Relaxed structures from a DFT study of MoCp2 adsorbed on Mo/Si-terminated tetragonal MoSi2(110)

They can include metastable forms and reference structures, such as a clean host or a free molecule. Learned potentials proposed many of the starting structures, and made any amorphous part.

A slab (10 C, 10 H, 37 Mo and 72 Si atoms), relaxed in rev-vdW-DF2 with the first 54 atoms held:
129
Lattice="13.6297 0 0 -6.8034 11.8102 0 0 0 25" pbc="T T F"
Si 3.422 0.648 6
Si 7.966 0.648 6
Si 12.509 0.648 6
Mo 1.138 1.968 6
Mo 5.681 1.968 6
Mo 10.224 1.968 6
Si -1.147 3.289 6
Si 3.396 3.289 6
Si 7.94 3.289 6
Si 1.154 4.585 6
Si 5.698 4.585 6
Si 10.241 4.585 6
Mo -1.13 5.905 6
Mo 3.413 5.905 6
Mo 7.956 5.905 6
Si -3.415 7.226 6
Si 1.129 7.226 6
Si 5.672 7.226 6
Si -1.113 8.521 6
Si 3.43 8.521 6
Si 7.973 8.521 6
Mo -3.398 9.842 6
Mo 1.145 9.842 6
Mo 5.689 9.842 6
Si -5.683 11.162 6
Si -1.139 11.162 6
Si 3.404 11.162 6
Mo 0 0 8.274
Mo 4.543 0 8.274
Mo 9.086 0 8.274
Si 2.259 1.321 8.274
Si 6.802 1.321 8.274
Si 11.345 1.321 8.274
Si 0.017 2.616 8.274
Si 4.56 2.616 8.274
Si 9.103 2.616 8.274
Mo -2.268 3.937 8.274
Mo 2.275 3.937 8.274
Mo 6.819 3.937 8.274
Si -0.009 5.257 8.274
Si 4.534 5.257 8.274
Si 9.077 5.257 8.274
Si -2.251 6.553 8.274
Si 2.292 6.553 8.274
Si 6.835 6.553 8.274
Mo -4.536 7.873 8.274
Mo 0.008 7.873 8.274
Mo 4.551 7.873 8.274
Si -2.277 9.194 8.274
Si 2.266 9.194 8.274
Si 6.809 9.194 8.274
Si -4.519 10.49 8.274
Si 0.024 10.49 8.274
Si 4.568 10.49 8.274
Mo 1.129 1.957 10.53
Mo 5.678 1.967 10.507
Mo -1.126 5.922 10.501
Mo 3.411 5.89 10.502
Mo 7.957 5.905 10.504
Mo -3.395 9.843 10.51
Mo 1.155 9.852 10.528
Si 3.42 0.645 10.559
Si 7.974 0.65 10.575
Si 12.484 0.654 10.627
Mo 10.219 1.96 10.56
Si -1.149 3.3 10.564
Si 3.394 3.283 10.556
Si 7.943 3.287 10.567
Si 1.151 4.589 10.557
Si 5.697 4.583 10.559
Si 10.24 4.599 10.552
Si -3.413 7.226 10.559
Si 1.133 7.221 10.557
Si 5.675 7.211 10.552
Si -1.111 8.528 10.556
Si 3.434 8.51 10.563
Si 7.971 8.523 10.568
Mo 5.693 9.851 10.561
Si -5.692 11.161 10.576
Si -1.136 11.164 10.557
Si 3.423 11.158 10.628
Mo 4.549 -0.001 12.707
Mo 2.268 3.928 12.699
Mo 6.814 3.926 12.708
Mo -2.27 4.017 12.698
Mo 4.556 7.793 12.697
Mo -4.529 7.878 12.709
Mo 0.018 7.887 12.699
Mo -0.004 0.032 12.833
Si 2.264 1.343 12.789
Si 6.774 1.324 12.788
Si 4.581 2.613 12.807
Si 0.038 2.673 12.814
Si 9.117 2.668 12.832
Si 4.506 5.22 12.809
Si -0.028 5.289 12.812
Si 9.048 5.28 12.813
Si 2.312 6.527 12.812
Si 6.865 6.523 12.814
Si -2.217 6.592 12.808
Si 2.257 9.146 12.806
Si 6.805 9.14 12.835
Si -2.294 9.196 12.808
Si -4.483 10.486 12.796
Si 0.023 10.47 12.786
Mo 2.282 11.78 12.825
Si 11.377 1.543 13.015
Si 4.568 10.268 13.015
H 0.952 0.14 14.496
H 1.432 11.72 14.626
Mo 4.654 11.805 14.915
C 0.028 0.062 15.2
C 2.411 11.759 15.209
H 2.736 9.568 15.637
H 9.443 2.149 15.662
H -0.087 2.248 15.727
H 6.921 9.688 15.75
C 9.694 1.12 15.906
C 2.951 10.604 15.887
C -0.158 1.214 16.062
C 6.781 10.718 16.074
C 10.461 0.674 17.015
C 3.698 11.073 17.005
C -0.136 0.765 17.408
C 6.756 11.18 17.415
H 10.972 1.317 17.725
H 4.243 10.448 17.704
H -0.212 1.406 18.285
H 6.737 10.545 18.299

A slab (10 C, 10 H, 37 Mo and 72 Si atoms), relaxed in rev-vdW-DF2 with the first 54 atoms held:
129
Lattice="13.6297 0 0 -6.8034 11.8102 0 0 0 25" pbc="T T F"
Si 3.422 0.648 6
Si 7.966 0.648 6
Si 12.509 0.648 6
Mo 1.138 1.968 6
Mo 5.681 1.968 6
Mo 10.224 1.968 6
Si -1.147 3.289 6
Si 3.396 3.289 6
Si 7.94 3.289 6
Si 1.154 4.585 6
Si 5.698 4.585 6
Si 10.241 4.585 6
Mo -1.13 5.905 6
Mo 3.413 5.905 6
Mo 7.956 5.905 6
Si -3.415 7.226 6
Si 1.129 7.226 6
Si 5.672 7.226 6
Si -1.113 8.521 6
Si 3.43 8.521 6
Si 7.973 8.521 6
Mo -3.398 9.842 6
Mo 1.145 9.842 6
Mo 5.689 9.842 6
Si -5.683 11.162 6
Si -1.139 11.162 6
Si 3.404 11.162 6
Mo 0 0 8.274
Mo 4.543 0 8.274
Mo 9.086 0 8.274
Si 2.259 1.321 8.274
Si 6.802 1.321 8.274
Si 11.345 1.321 8.274
Si 0.017 2.616 8.274
Si 4.56 2.616 8.274
Si 9.103 2.616 8.274
Mo -2.268 3.937 8.274
Mo 2.275 3.937 8.274
Mo 6.819 3.937 8.274
Si -0.009 5.257 8.274
Si 4.534 5.257 8.274
Si 9.077 5.257 8.274
Si -2.251 6.553 8.274
Si 2.292 6.553 8.274
Si 6.835 6.553 8.274
Mo -4.536 7.873 8.274
Mo 0.008 7.873 8.274
Mo 4.551 7.873 8.274
Si -2.277 9.194 8.274
Si 2.266 9.194 8.274
Si 6.809 9.194 8.274
Si -4.519 10.49 8.274
Si 0.024 10.49 8.274
Si 4.568 10.49 8.274
Mo 1.143 1.966 10.515
Mo 5.675 1.97 10.514
Mo -1.133 5.899 10.511
Mo 3.409 5.907 10.506
Mo 7.952 5.909 10.514
Mo -3.395 9.839 10.506
Mo 1.15 9.849 10.515
Mo 5.693 9.837 10.514
Si 3.421 0.646 10.571
Si 12.512 0.646 10.579
Si 7.97 0.656 10.591
Mo 10.227 1.973 10.595
Si -1.151 3.284 10.592
Si 3.397 3.289 10.57
Si 7.936 3.29 10.579
Si 1.151 4.583 10.556
Si 5.685 4.591 10.552
Si 10.238 4.579 10.591
Si -3.414 7.222 10.556
Si 1.13 7.226 10.554
Si 5.671 7.224 10.571
Si -1.114 8.522 10.554
Si 3.429 8.526 10.558
Si 7.973 8.522 10.57
Si -5.67 11.155 10.552
Si -1.134 11.164 10.558
Si 3.409 11.171 10.591
Mo 2.264 3.944 12.707
Mo 6.776 3.957 12.7
Mo -4.524 7.868 12.707
Mo 0.005 7.869 12.702
Mo 4.537 7.875 12.708
Mo -6.764 11.784 12.7
Mo -2.252 11.799 12.709
Mo 9.096 0.014 12.823
Si 2.248 1.329 12.831
Si 6.748 1.35 12.818
Si 0.059 2.583 12.813
Si 4.567 2.606 12.831
Mo 11.359 3.932 12.817
Si -0.004 5.282 12.774
Si 4.49 5.279 12.826
Si 9.027 5.277 12.813
Si 2.316 6.536 12.815
Si 6.848 6.548 12.831
Si -2.232 6.57 12.774
Si -2.303 9.207 12.815
Si 2.239 9.174 12.784
Si 6.797 9.195 12.831
Si -4.479 10.462 12.826
Si 0.021 10.456 12.784
Si 4.62 10.458 12.817
Si 11.468 1.23 12.986
Si 8.964 2.676 12.986
H 1.814 10.984 14.486
H -1.828 4.707 14.597
Mo 10.184 1.899 14.991
C 11.313 3.859 15.184
C 2.286 11.803 15.169
H -0.54 2.54 15.641
H 9.28 4.735 15.639
H 7.228 1.139 15.707
H 4.215 10.769 15.695
C -1.546 2.864 15.896
C 10.065 4.027 15.895
C 8.193 0.745 16.023
C 3.39 11.405 16.017
C 11.34 2.494 17.05
C 10.117 3.198 17.049
C 8.618 0.554 17.376
C 3.018 11.672 17.372
H 11.641 1.748 17.779
H 9.321 3.085 17.778
H 3.619 11.427 18.247
H 8.108 0.948 18.254

A slab (10 C, 10 H, 37 Mo and 72 Si atoms), relaxed in rev-vdW-DF2 with the first 54 atoms held:
129
Lattice="13.6297 0 0 -6.8034 11.8102 0 0 0 25" pbc="T T F"
Si 3.422 0.648 6
Si 7.966 0.648 6
Si 12.509 0.648 6
Mo 1.138 1.968 6
Mo 5.681 1.968 6
Mo 10.224 1.968 6
Si -1.147 3.289 6
Si 3.396 3.289 6
Si 7.94 3.289 6
Si 1.154 4.585 6
Si 5.698 4.585 6
Si 10.241 4.585 6
Mo -1.13 5.905 6
Mo 3.413 5.905 6
Mo 7.956 5.905 6
Si -3.415 7.226 6
Si 1.129 7.226 6
Si 5.672 7.226 6
Si -1.113 8.521 6
Si 3.43 8.521 6
Si 7.973 8.521 6
Mo -3.398 9.842 6
Mo 1.145 9.842 6
Mo 5.689 9.842 6
Si -5.683 11.162 6
Si -1.139 11.162 6
Si 3.404 11.162 6
Mo 0 0 8.274
Mo 4.543 0 8.274
Mo 9.086 0 8.274
Si 2.259 1.321 8.274
Si 6.802 1.321 8.274
Si 11.345 1.321 8.274
Si 0.017 2.616 8.274
Si 4.56 2.616 8.274
Si 9.103 2.616 8.274
Mo -2.268 3.937 8.274
Mo 2.275 3.937 8.274
Mo 6.819 3.937 8.274
Si -0.009 5.257 8.274
Si 4.534 5.257 8.274
Si 9.077 5.257 8.274
Si -2.251 6.553 8.274
Si 2.292 6.553 8.274
Si 6.835 6.553 8.274
Mo -4.536 7.873 8.274
Mo 0.008 7.873 8.274
Mo 4.551 7.873 8.274
Si -2.277 9.194 8.274
Si 2.266 9.194 8.274
Si 6.809 9.194 8.274
Si -4.519 10.49 8.274
Si 0.024 10.49 8.274
Si 4.568 10.49 8.274
Mo 1.153 1.981 10.521
Mo 10.226 1.964 10.509
Si 10.26 4.56 10.506
Mo -1.138 5.902 10.515
Si 5.655 7.252 10.527
Si 3.416 8.543 10.544
Mo -3.405 9.823 10.509
Mo 1.141 9.837 10.499
Mo 5.69 9.865 10.492
Si 3.429 0.633 10.561
Si 7.96 0.645 10.565
Si 12.513 0.655 10.554
Mo 5.691 1.974 10.564
Si -1.13 3.281 10.551
Si 3.418 3.285 10.625
Si 7.931 3.278 10.586
Si 1.167 4.589 10.575
Mo 3.411 5.899 10.567
Mo 7.948 5.897 10.554
Si -3.414 7.223 10.581
Si 1.126 7.223 10.572
Si -1.121 8.517 10.561
Si 7.967 8.538 10.557
Si -1.136 11.142 10.551
Si -5.676 11.162 10.558
Si 3.402 11.162 10.554
Si 5.687 4.587 10.654
Mo 0.017 0.031 12.697
Mo -2.243 3.913 12.685
Si 9.189 5.189 12.676
Mo -0.016 7.857 12.71
Mo 9.048 7.866 12.733
Mo 4.538 7.984 12.675
Mo -2.252 11.727 12.693
Mo 2.284 11.799 12.697
Si 2.265 1.268 12.795
Si 11.331 1.314 12.815
Si 0.044 2.602 12.787
Si 9.15 2.57 12.824
Mo 2.3 3.903 12.822
Si -0.024 5.248 12.794
Si 6.741 6.696 12.781
Si -2.338 9.138 12.821
Si 2.213 9.204 12.821
Si 6.77 9.281 12.793
Si -4.498 10.464 12.83
Si 0.055 10.456 12.819
Si 4.594 10.556 12.804
Si 6.807 1.238 12.864
Mo 6.847 3.997 12.885
Si -2.229 6.525 12.866
Si 2.279 6.617 12.857
Si 4.618 2.408 12.972
Si 4.509 5.529 13.001
C 8.204 5.154 14.463
C 7.816 6.604 14.592
H 1.547 3.605 14.659
H 8.663 7.367 14.74
Mo 4.732 3.979 14.823
H 9.211 4.883 14.86
C 2.539 3.71 15.211
C 7.15 4.34 15.196
H 3.096 1.54 15.509
C 6.758 6.66 15.565
H 7.518 3.461 15.734
C 3.22 2.579 15.806
H 2.53 5.89 15.801
C 6.387 5.361 15.944
H 6.313 7.579 15.947
C 2.902 4.883 15.974
C 3.974 3.061 16.913
H 5.988 5.173 16.933
C 3.754 4.459 17.019
H 4.612 2.462 17.559
H 4.188 5.114 17.77

A slab (36 Mo and 72 Si atoms), relaxed in rev-vdW-DF2 with the first 54 atoms held:
108
Lattice="13.6297 0 0 -6.8034 11.8102 0 0 0 20" pbc="T T F"
Si 3.422 0.648 6
Si 7.966 0.648 6
Si 12.509 0.648 6
Mo 1.138 1.968 6
Mo 5.681 1.968 6
Mo 10.224 1.968 6
Si -1.147 3.289 6
Si 3.396 3.289 6
Si 7.94 3.289 6
Si 1.154 4.585 6
Si 5.698 4.585 6
Si 10.241 4.585 6
Mo -1.13 5.905 6
Mo 3.413 5.905 6
Mo 7.956 5.905 6
Si -3.415 7.226 6
Si 1.129 7.226 6
Si 5.672 7.226 6
Si -1.113 8.521 6
Si 3.43 8.521 6
Si 7.973 8.521 6
Mo -3.398 9.842 6
Mo 1.145 9.842 6
Mo 5.689 9.842 6
Si -5.683 11.162 6
Si -1.139 11.162 6
Si 3.404 11.162 6
Mo 0 0 8.274
Mo 4.543 0 8.274
Mo 9.086 0 8.274
Si 2.259 1.321 8.274
Si 6.802 1.321 8.274
Si 11.345 1.321 8.274
Si 0.017 2.616 8.274
Si 4.56 2.616 8.274
Si 9.103 2.616 8.274
Mo -2.268 3.937 8.274
Mo 2.275 3.937 8.274
Mo 6.819 3.937 8.274
Si -0.009 5.257 8.274
Si 4.534 5.257 8.274
Si 9.077 5.257 8.274
Si -2.251 6.553 8.274
Si 2.292 6.553 8.274
Si 6.835 6.553 8.274
Mo -4.536 7.873 8.274
Mo 0.008 7.873 8.274
Mo 4.551 7.873 8.274
Si -2.277 9.194 8.274
Si 2.266 9.194 8.274
Si 6.809 9.194 8.274
Si -4.519 10.49 8.274
Si 0.024 10.49 8.274
Si 4.568 10.49 8.274
Mo 1.138 1.968 10.519
Mo 5.681 1.968 10.518
Mo 10.224 1.968 10.519
Mo -1.131 5.905 10.519
Mo 3.412 5.905 10.52
Mo 7.956 5.904 10.518
Mo -3.398 9.841 10.519
Mo 1.145 9.842 10.52
Mo 5.689 9.841 10.519
Si 3.423 0.647 10.57
Si 7.966 0.647 10.57
Si 12.509 0.647 10.57
Si -1.147 3.288 10.571
Si 3.396 3.288 10.57
Si 7.94 3.288 10.57
Si 1.154 4.584 10.57
Si 5.697 4.584 10.569
Si 10.241 4.584 10.57
Si -3.415 7.225 10.571
Si 1.128 7.225 10.57
Si 5.671 7.225 10.57
Si -1.114 8.521 10.57
Si 3.429 8.521 10.571
Si 7.973 8.521 10.57
Si -5.682 11.162 10.57
Si -1.14 11.162 10.57
Si 3.404 11.161 10.57
Mo 4.543 -0.001 12.718
Mo 9.086 0 12.717
Mo -2.269 3.936 12.718
Mo 2.274 3.937 12.717
Mo 6.817 3.935 12.717
Mo 0.007 7.872 12.718
Mo 4.55 7.873 12.718
Mo 9.092 7.871 12.717
Mo 6.826 11.809 12.717
Si 2.238 1.331 12.828
Si 6.782 1.331 12.826
Si 11.325 1.332 12.829
Si 0.036 2.604 12.827
Si 4.578 2.604 12.826
Si 9.123 2.604 12.828
Si -0.029 5.269 12.827
Si 4.514 5.268 12.827
Si 9.056 5.267 12.827
Si -2.232 6.541 12.828
Si 2.311 6.542 12.828
Si 6.854 6.541 12.825
Si -2.298 9.204 12.828
Si 2.246 9.205 12.828
Si 6.79 9.204 12.827
Si -4.499 10.477 12.828
Si 0.044 10.478 12.829
Si 4.587 10.477 12.828
